Relaxed structures from a DFT study of randomly placed V atoms on Al sites in Al3V (I4/mmm); D022 structure, 6.2 per 100 lattice sites, or 8% of the Al sites, begun with parallel moments

They can include metastable forms, forms that only their symmetry keeps from distorting, and reference structures, such as a clean host or a free molecule. Many lattices were held, and may come from another functional. Learned potentials proposed many of the starting structures, and made any amorphous part.

A periodic cell (132 Al and 60 V atoms), relaxed in PBEsol with the lattice free:
192
Lattice="7.4792 -7.5093 8.1648 -11.2092 -3.7489 8.1613 -3.7382 -11.2759 -8.1771" pbc="T T T"
Al -5.587 -11.282 -6.088
Al -3.717 -9.399 -6.105
V -5.598 -13.16 -4.103
V -1.842 -13.165 -4.136
V -3.714 -11.274 -4.119
V -5.59 -9.382 -4.095
V -1.852 -9.362 -4.104
Al -3.73 -7.503 -4.083
V -9.344 -13.115 -4.04
Al -7.481 -11.273 -4.03
Al -5.597 -15.015 -2.059
Al -3.728 -13.162 -2.103
Al -7.485 -13.145 -2.051
Al -5.571 -11.285 -2.097
Al -1.867 -11.271 -2.097
Al -3.723 -9.395 -2.096
Al 0.006 -9.408 -2.064
Al -1.863 -15.043 -2.049
Al -0.017 -13.156 -2.036
Al -11.199 -13.137 -2.036
V -9.35 -11.279 -2.012
Al -7.483 -9.411 -2.038
Al -5.602 -7.516 -2.013
Al -1.845 -7.509 -2.042
Al -3.731 -5.635 -2.013
Al 1.883 -13.157 -0.081
Al -5.612 -16.91 0.019
Al -1.867 -16.908 -0.009
Al 1.87 -16.901 -0.016
V -11.227 -14.997 0.011
V -3.732 -15.035 -0.019
V -0.01 -15.035 0.014
Al -5.624 -13.158 0.03
Al -1.869 -13.153 -0.02
Al -9.306 -13.128 0.009
V -7.482 -11.268 -0.018
V -3.725 -11.277 -0.025
V -0.021 -11.274 0.01
Al -5.59 -9.396 -0.016
Al -1.863 -9.407 -0.009
Al 1.849 -9.425 -0.021
V -7.452 -7.491 -0.01
V -3.722 -7.527 -0.018
V -0.002 -7.549 0.003
V -5.584 -5.639 -0.024
Al -1.853 -5.641 -0.003
V 0.041 -3.732 -0.031
V -7.469 -15.019 0.057
Al -1.869 -18.783 2.028
Al 0.016 -16.921 2.046
Al -13.041 -15.045 2.041
Al -9.378 -15.047 2.031
Al -5.626 -15.04 2.037
Al -1.868 -15.035 2.042
Al 1.87 -15.018 2.033
Al -3.734 -13.157 2.017
Al -11.203 -13.122 2.017
Al 3.738 -13.141 2.031
Al -9.303 -11.26 2.039
Al -5.639 -11.289 2.013
Al -11.192 -9.371 2.044
Al -3.737 -9.395 2.031
Al -7.472 -9.333 2.05
Al -5.589 -7.499 1.998
Al -1.848 -7.494 2.031
Al 1.863 -7.535 2.003
Al -3.733 -5.626 1.994
Al 0.078 -5.579 2.026
Al -1.871 -3.747 2.032
V 2.068 -3.686 2.004
V -11.206 -16.983 2.094
Al -7.53 -16.973 2.073
Al -3.744 -16.913 2.052
V -7.505 -13.199 2.064
Al -0.004 -13.156 2.074
Al -1.868 -11.276 2.07
Al 1.848 -11.296 2.068
Al -0.006 -9.406 2.076
Al 0.061 -1.898 2.056
Al -11.21 -15.02 4.027
V -9.305 -13.113 4.006
V -5.649 -13.143 3.998
Al -7.466 -11.257 4.031
Al 3.736 -7.519 4.044
Al 0.045 -3.752 4.002
Al -3.714 -18.794 4.145
V -7.509 -18.737 4.086
V -9.373 -16.872 4.129
V -5.602 -16.916 4.116
V -1.871 -16.945 4.147
Al -7.486 -15.041 4.06
Al -3.743 -15.027 4.089
Al 0.004 -15.024 4.107
V -1.877 -13.154 4.086
V 1.876 -13.151 4.09
V 5.605 -13.151 4.075
Al -3.747 -11.268 4.066
V -0.006 -11.276 4.083
Al 3.733 -11.276 4.07
Al -11.198 -11.246 4.074
V -9.34 -9.354 4.136
V -5.588 -9.373 4.061
V -1.883 -9.382 4.086
V 1.876 -9.395 4.076
Al -11.171 -7.478 4.093
Al -7.489 -7.491 4.135
Al -3.734 -7.49 4.064
Al 0.002 -7.502 4.059
V -5.589 -5.614 4.062
V -1.869 -5.615 4.076
V 1.883 -5.624 4.051
Al -7.464 -3.743 4.084
Al -3.74 -3.749 4.09
Al -7.478 -20.651 6.049
V -7.488 -16.962 5.994
Al -9.346 -18.776 6.085
Al -5.633 -18.777 6.062
Al -3.71 -16.902 6.133
Al -9.328 -15.049 6.097
Al -5.648 -15.043 6.102
Al -1.853 -14.987 6.145
Al -3.757 -13.152 6.101
Al -7.477 -13.144 6.11
Al 0.023 -13.124 6.129
Al -9.333 -11.268 6.133
Al -5.634 -11.264 6.115
Al -1.865 -11.272 6.085
Al 1.869 -11.268 6.117
Al 5.63 -11.258 6.104
Al -11.188 -9.378 6.117
Al -7.477 -9.387 6.109
Al -3.75 -9.39 6.121
Al -0.005 -9.384 6.08
Al 3.74 -9.382 6.107
Al -5.602 -7.502 6.112
Al -1.877 -7.503 6.128
Al 1.873 -7.5 6.112
Al 5.625 -7.515 6.107
Al -11.169 -5.621 6.135
Al -7.501 -5.64 6.118
Al -3.751 -5.623 6.147
Al -0.011 -5.617 6.114
Al 3.747 -5.625 6.112
V -9.345 -7.517 6.18
Al -5.622 -3.774 6.171
V -7.478 -22.499 8.14
Al -5.615 -20.639 8.141
V -7.475 -18.759 8.111
V -3.692 -18.76 8.091
Al -5.642 -16.892 8.077
Al -1.85 -16.894 8.138
V -7.494 -15.049 8.116
V -7.476 -11.317 8.125
V 0.013 -11.239 8.144
V 3.76 -11.241 8.146
V -7.486 -7.602 8.108
V -3.723 -14.969 8.224
Al -5.607 -13.168 8.187
Al -1.86 -13.126 8.203
V -3.746 -11.326 8.202
Al -9.339 -9.393 8.154
Al -5.61 -9.399 8.21
Al -1.886 -9.383 8.187
Al 1.872 -9.374 8.151
Al 5.624 -9.361 8.167
V -3.775 -7.502 8.196
V -0.009 -7.505 8.17
V 3.751 -7.506 8.168
Al -9.277 -5.641 8.208
Al -5.679 -5.66 8.275
Al -5.595 -18.747 10.177
Al -5.589 -15.034 10.198
Al -1.858 -14.99 10.195
Al -7.492 -13.165 10.169
V -3.742 -13.158 10.2
Al 0.033 -13.129 10.156
Al -5.597 -11.293 10.176
Al -1.889 -11.255 10.202
Al 1.884 -11.258 10.153
Al -7.472 -9.423 10.176
Al -0.004 -9.379 10.206
Al 3.752 -9.362 10.208
V -5.747 -7.476 10.209
Al -3.797 -9.299 10.261
Al -1.871 -7.515 10.266
V -5.578 -13.145 12.162
V -1.869 -13.118 12.213
Al -3.735 -11.28 12.18
V -5.608 -9.399 12.23
V -1.876 -9.379 12.245
Al -7.453 -7.51 12.178
Al -1.869 -11.239 14.301

A periodic cell (132 Al and 60 V atoms), relaxed in PBEsol with the lattice free:
192
Lattice="1.8707 -5.6204 12.2434 -13.0985 1.8648 4.0778 -5.6251 -13.1227 -4.0831" pbc="T T T"
Al -7.482 -13.138 -2.05
Al -9.363 -11.253 -2.044
Al -5.621 -11.24 -2.044
Al -7.48 -9.367 -2.044
Al -3.784 -9.36 -2.017
Al -9.374 -13.123 -0.006
Al -5.63 -13.097 0.034
V -11.25 -11.252 -0.002
V -7.471 -11.252 0.036
V -14.977 -11.195 0.011
V -3.773 -11.238 0.03
Al -13.11 -9.359 -0.013
Al -9.384 -9.389 0.012
V -11.252 -7.513 -0.02
V -7.542 -7.514 -0.011
V -3.743 -7.476 0.005
V -3.732 -3.74 0.008
Al -1.846 -1.872 -0.039
Al -5.639 -9.342 0.107
Al -5.632 -5.668 0.067
Al -9.342 -5.649 0.054
Al -5.634 -15.021 1.986
Al -11.261 -13.126 1.98
Al -3.784 -13.108 2.022
Al -16.856 -11.25 1.983
Al -13.129 -11.249 2.004
Al -15 -9.361 2.037
Al -11.247 -9.375 2.038
Al -3.794 -9.329 2.035
Al -13.112 -7.498 2.035
Al -9.377 -7.5 2.046
V -7.374 -5.791 2.032
Al -14.999 -5.622 2.033
Al -11.248 -5.632 2.042
Al -3.753 -5.644 2.03
Al -13.103 -3.779 2.035
Al -5.637 -3.771 1.994
Al -3.756 -1.875 1.991
Al -7.492 -13.112 2.054
Al -9.365 -11.254 2.09
V -5.693 -11.196 2.082
Al -7.518 -9.359 2.08
V -5.728 -7.409 2.101
Al -9.313 -3.834 2.054
Al -1.872 -3.75 2.075
Al -11.213 -1.92 2.091
Al -7.486 -1.87 2.067
Al -5.646 -0.004 2.062
Al -7.512 -15.022 4.041
V -16.836 -13.136 4.005
V -5.642 -13.137 4.012
Al -3.783 -11.251 4.015
V -7.433 -11.24 4.045
V -5.636 -9.374 3.997
Al -3.76 -7.491 4.031
Al -7.482 -3.817 4.031
V -1.884 -1.869 4.05
V -13.113 -13.121 4.061
V -9.374 -13.13 4.056
Al -14.984 -11.253 4.055
Al -11.258 -11.259 4.067
V -13.128 -9.379 4.073
V -9.403 -9.392 4.093
Al -14.987 -7.499 4.094
Al -11.244 -7.517 4.087
Al -7.496 -7.492 4.053
V -13.105 -5.653 4.08
V -9.351 -5.671 4.06
V -5.597 -5.606 4.053
V -1.859 -5.636 4.088
Al -14.963 -3.756 4.092
Al -3.737 -3.743 4.05
V -13.099 -1.88 4.059
V -9.356 -1.933 4.129
V -5.625 -1.875 4.067
V -11.159 -0.036 4.094
V -7.583 0.008 4.092
Al -11.231 -3.75 4.157
Al -13.106 -14.987 6.102
Al -9.36 -15.009 6.108
Al -5.641 -14.991 6.074
Al -14.98 -13.123 6.081
Al -11.23 -13.128 6.111
Al -7.502 -13.113 6.06
Al -3.741 -13.119 6.096
Al -13.103 -11.265 6.116
Al -9.352 -11.254 6.061
Al -5.618 -11.253 6.079
Al -1.88 -11.222 6.13
Al -14.983 -9.368 6.132
Al -11.239 -9.388 6.12
Al -7.492 -9.391 6.077
Al -3.735 -9.359 6.112
Al -13.104 -7.516 6.13
Al -9.35 -7.512 6.141
Al -5.615 -7.5 6.126
Al -1.872 -7.498 6.125
Al -14.959 -5.632 6.13
Al -3.731 -5.634 6.121
Al -5.613 -3.753 6.112
Al -1.864 -3.763 6.064
Al -7.478 -1.892 6.072
Al -3.743 -1.875 6.098
V -11.266 -1.849 6.149
Al -13.076 -0.021 6.105
Al -9.374 -0.026 6.063
Al -11.221 -5.656 6.156
Al -7.498 -5.623 6.157
Al -9.376 -3.755 6.164
Al -13.08 -3.733 6.151
Al -5.614 -16.866 8.135
V -7.483 -14.997 8.14
V -3.722 -14.982 8.091
Al -9.349 -13.117 8.132
Al -5.621 -13.111 8.134
V -11.22 -11.251 8.139
V -7.482 -11.25 8.135
Al -9.352 -9.384 8.148
V -11.23 -3.759 8.127
V -0.005 -3.751 8.126
V -13.063 -1.856 8.116
Al -9.374 -1.879 8.084
Al -5.612 -1.874 8.14
Al -9.371 -16.882 8.173
V -11.221 -15.008 8.156
V -14.989 -14.947 8.187
Al -16.846 -13.124 8.155
Al -13.105 -13.129 8.19
V -14.964 -11.291 8.214
V -3.76 -11.224 8.151
Al -13.096 -9.385 8.177
Al -5.61 -9.376 8.168
Al -1.873 -9.355 8.2
V -14.962 -7.506 8.175
V -11.236 -7.51 8.171
V -7.46 -7.526 8.174
V -3.747 -7.492 8.187
V -9.314 -5.67 8.158
Al -13.102 -5.643 8.165
Al -5.619 -5.632 8.173
Al -1.865 -5.628 8.171
V -3.743 -3.771 8.16
V -7.471 -3.74 8.167
Al -11.251 -16.856 10.235
Al -16.85 -14.975 10.164
Al -13.12 -14.981 10.186
Al -9.358 -14.996 10.188
V -14.982 -13.114 10.176
Al -11.216 -13.119 10.169
Al -7.499 -13.117 10.189
Al -3.737 -13.098 10.193
Al -13.108 -11.254 10.196
Al -9.355 -11.25 10.199
Al -5.621 -11.253 10.195
Al -1.87 -11.226 10.21
Al -11.233 -9.378 10.214
Al -7.488 -9.392 10.219
Al -13.081 -7.505 10.223
Al -9.362 -7.512 10.185
Al -11.202 -5.627 10.159
Al -7.495 -5.631 10.195
Al -3.752 -5.627 10.25
Al 0.03 -5.645 10.201
Al -9.359 -3.754 10.151
Al -1.863 -3.766 10.194
Al -13.085 -3.742 10.167
Al -5.622 -3.745 10.21
Al -11.235 -1.876 10.158
Al -3.746 -9.375 10.27
Al -5.611 -7.504 10.263
Al -1.895 -7.492 10.263
Al -14.994 -14.962 12.187
V -13.154 -13.12 12.173
Al -11.237 -11.251 12.226
Al -14.985 -11.247 12.186
V -13.099 -9.375 12.247
V -9.362 -9.388 12.235
V -5.599 -9.403 12.285
Al -11.215 -7.475 12.319
Al -7.491 -7.521 12.293
V -3.761 -7.478 12.281
V -13.066 -5.623 12.292
V -9.373 -5.636 12.329
V -5.66 -5.615 12.269
V -1.866 -5.611 12.258
Al -11.216 -3.777 12.294
Al -7.502 -3.736 12.263
Al -13.071 -7.475 14.297
Al -9.352 -3.755 14.339
V -11.126 -5.63 14.373
Al -7.494 -5.623 14.359
V -11.216 -3.78 16.279

A periodic cell (132 Al and 60 V atoms), relaxed in PBEsol with the lattice free:
192
Lattice="-1.8633 -13.1667 -4.0803 13.0692 -1.885 -4.0793 5.6056 -5.6478 12.2493" pbc="T T T"
V 11.23 -15.035 -8.09
Al 9.324 -15.039 -6.079
Al 7.447 -13.153 -6.121
Al 11.223 -13.192 -6.098
Al 9.371 -11.306 -6.085
V 11.196 -9.404 -6.032
V 5.62 -13.185 -4.152
Al 7.437 -15.055 -4.143
Al 11.219 -15.051 -4.118
V 9.331 -13.188 -4.055
Al 3.716 -11.32 -4.14
Al 7.451 -11.321 -4.13
Al 11.227 -11.317 -4.074
V 5.595 -9.468 -4.123
V 9.382 -9.468 -4.108
Al 7.487 -7.545 -4.095
Al 11.253 -7.543 -4.06
V 9.344 -5.585 -4.107
V 13.042 -5.622 -4.056
Al 11.217 -3.718 -4.065
V 1.819 -13.22 -4.039
V 7.492 -5.609 -2.213
Al 11.203 -16.903 -2.057
Al 9.319 -15.056 -2.051
V 0.011 -13.147 -2.053
Al -0.008 -9.409 -2.054
Al 3.753 -9.434 -2.059
Al 7.482 -9.445 -2.067
V 11.349 -9.336 -2.141
Al 5.636 -7.518 -2.059
Al 9.37 -7.532 -2.068
Al 5.607 -3.769 -2.067
Al 9.319 -3.747 -2.051
V 7.446 -1.878 -2.112
Al 5.624 -15.051 -2.038
Al 13.087 -15.058 -2.031
Al 3.737 -13.198 -2.05
Al 11.202 -13.212 -2.047
Al 7.506 -13.143 -2.046
Al 1.877 -11.301 -2.044
Al 5.603 -11.306 -2.038
Al 9.416 -11.257 -2.048
Al 13.061 -11.322 -2.031
Al 1.886 -7.528 -2.038
Al 3.721 -5.645 -2.031
Al 11.224 -5.6 -2.042
Al 13.083 -3.735 -2.014
V 12.885 -7.618 -1.917
V 0.014 -14.997 -0.054
Al 1.879 -13.185 -0.056
V 0.032 -11.366 -0.058
Al 9.407 -9.401 -0.074
Al 5.646 -5.656 -0.091
Al 9.277 -5.625 -0.081
V 7.461 -3.768 -0.081
Al 5.608 -1.917 -0.062
V 14.951 -18.803 0.037
Al 9.345 -16.926 -0.004
Al 13.076 -16.929 0.004
V 3.755 -15.056 0.01
V 11.209 -15.052 0.016
V 14.943 -15.064 0.023
V 7.472 -15.049 0.01
Al 5.624 -13.166 0.003
Al 9.341 -13.166 -0.008
Al 13.084 -13.194 0.007
V 3.758 -11.296 0.001
V 7.477 -11.271 0.007
V 11.218 -11.336 -0.031
Al 1.897 -9.44 -0.006
Al 5.612 -9.401 -0.004
Al 13.011 -9.428 -0.028
V 0.008 -7.603 -0.038
V 14.912 -7.564 0.033
V 3.738 -7.527 0.001
V 7.478 -7.522 -0.047
V 11.187 -7.44 0.041
Al 13.061 -5.632 -0.005
V 3.708 -3.796 -0.004
V 11.181 -3.738 0.023
Al 1.79 -5.665 0.079
Al 1.841 -1.891 0.062
V 13.084 -7.537 1.901
Al 11.205 -16.923 2.05
Al 1.876 -15.044 2.046
Al 3.741 -13.177 2.049
Al 1.889 -11.308 2.039
Al 5.598 -11.285 2.045
Al 9.364 -11.265 2.04
Al 13.075 -11.303 2.023
Al 11.226 -9.402 2.048
Al 14.908 -9.426 2.033
Al 3.734 -5.661 2.038
Al 14.926 -5.654 2.033
Al 11.222 -5.643 2.032
Al 1.782 -3.837 2.04
Al 5.59 -3.759 2.03
Al 9.344 -3.779 2.033
Al 3.696 -1.912 2.029
Al 13.065 -18.816 2.052
Al 7.475 -16.921 2.054
Al 14.923 -16.914 2.082
Al 5.627 -15.029 2.062
Al 9.345 -15.03 2.05
Al 13.066 -15.041 2.076
Al 7.485 -13.157 2.055
Al 11.207 -13.162 2.062
Al 14.946 -13.174 2.088
Al 3.722 -9.391 2.056
Al 7.489 -9.397 2.054
Al 1.809 -7.52 2.063
Al 5.612 -7.524 2.055
Al 9.317 -7.512 2.078
Al 7.463 -5.656 2.081
Al 11.258 -7.52 3.991
Al 14.916 -7.524 3.997
V 13.088 -5.643 4.039
Al 14.942 -18.8 4.133
V 13.038 -16.933 4.126
Al 3.747 -15.035 4.119
V 5.609 -13.155 4.091
V 13.069 -13.16 4.131
V 9.348 -13.134 4.069
Al 3.732 -11.298 4.112
Al 7.477 -11.287 4.074
V 1.887 -9.451 4.09
V 5.598 -9.415 4.128
V 9.334 -9.41 4.083
V 13.087 -9.382 4.057
Al 3.768 -7.546 4.138
V 7.404 -7.538 4.112
V 5.596 -5.633 4.128
V 9.341 -5.633 4.095
Al 3.727 -3.753 4.079
Al 7.477 -3.754 4.095
Al 11.185 -18.805 4.152
V 5.642 -16.902 4.153
V 9.321 -16.909 4.171
V 16.787 -16.897 4.152
Al 11.196 -15.057 4.152
Al 14.943 -15.052 4.197
Al 7.479 -15.04 4.161
V 16.804 -13.215 4.158
Al 11.272 -11.269 4.157
Al 14.897 -11.284 4.19
Al 9.29 -18.86 6.14
V 11.108 -17.006 6.139
Al 13.025 -15.117 6.143
Al 9.362 -15.028 6.13
Al 3.736 -13.181 6.148
Al 7.473 -13.157 6.117
Al 11.247 -13.135 6.118
Al 9.339 -11.283 6.11
Al 7.467 -9.406 6.087
Al 11.249 -9.401 6.111
Al 14.923 -9.378 6.116
V 5.666 -7.526 6.074
Al 9.343 -7.538 6.056
Al 13.075 -7.5 6.119
Al 16.814 -7.518 6.119
Al 3.762 -5.662 6.134
Al 7.485 -5.655 6.096
Al 11.204 -5.656 6.117
Al 3.738 -16.917 6.157
V 7.536 -16.91 6.156
Al 5.631 -15.053 6.155
Al 14.924 -13.182 6.165
Al 5.605 -11.312 6.152
Al 16.825 -11.279 6.151
Al 3.739 -9.387 6.152
Al 5.61 -3.741 6.156
V 13.105 -11.269 6.314
V 7.494 -15.056 8.111
Al 5.607 -9.398 8.115
Al 9.323 -9.408 8.14
V 7.448 -7.551 8.108
V 3.787 -7.509 8.135
Al 5.629 -5.658 8.127
Al 5.652 -16.943 8.176
Al 5.581 -13.174 8.232
Al 9.344 -13.187 8.15
V 7.492 -11.305 8.161
V 11.194 -11.317 8.155
Al 13.063 -9.363 8.175
V 11.177 -7.51 8.175
V 14.935 -7.486 8.204
Al 9.317 -5.625 8.213
Al 5.592 -11.307 10.207
Al 7.434 -9.454 10.224
Al 9.287 -7.576 10.211
Al 5.635 -7.514 10.212
Al 7.491 -5.606 10.223
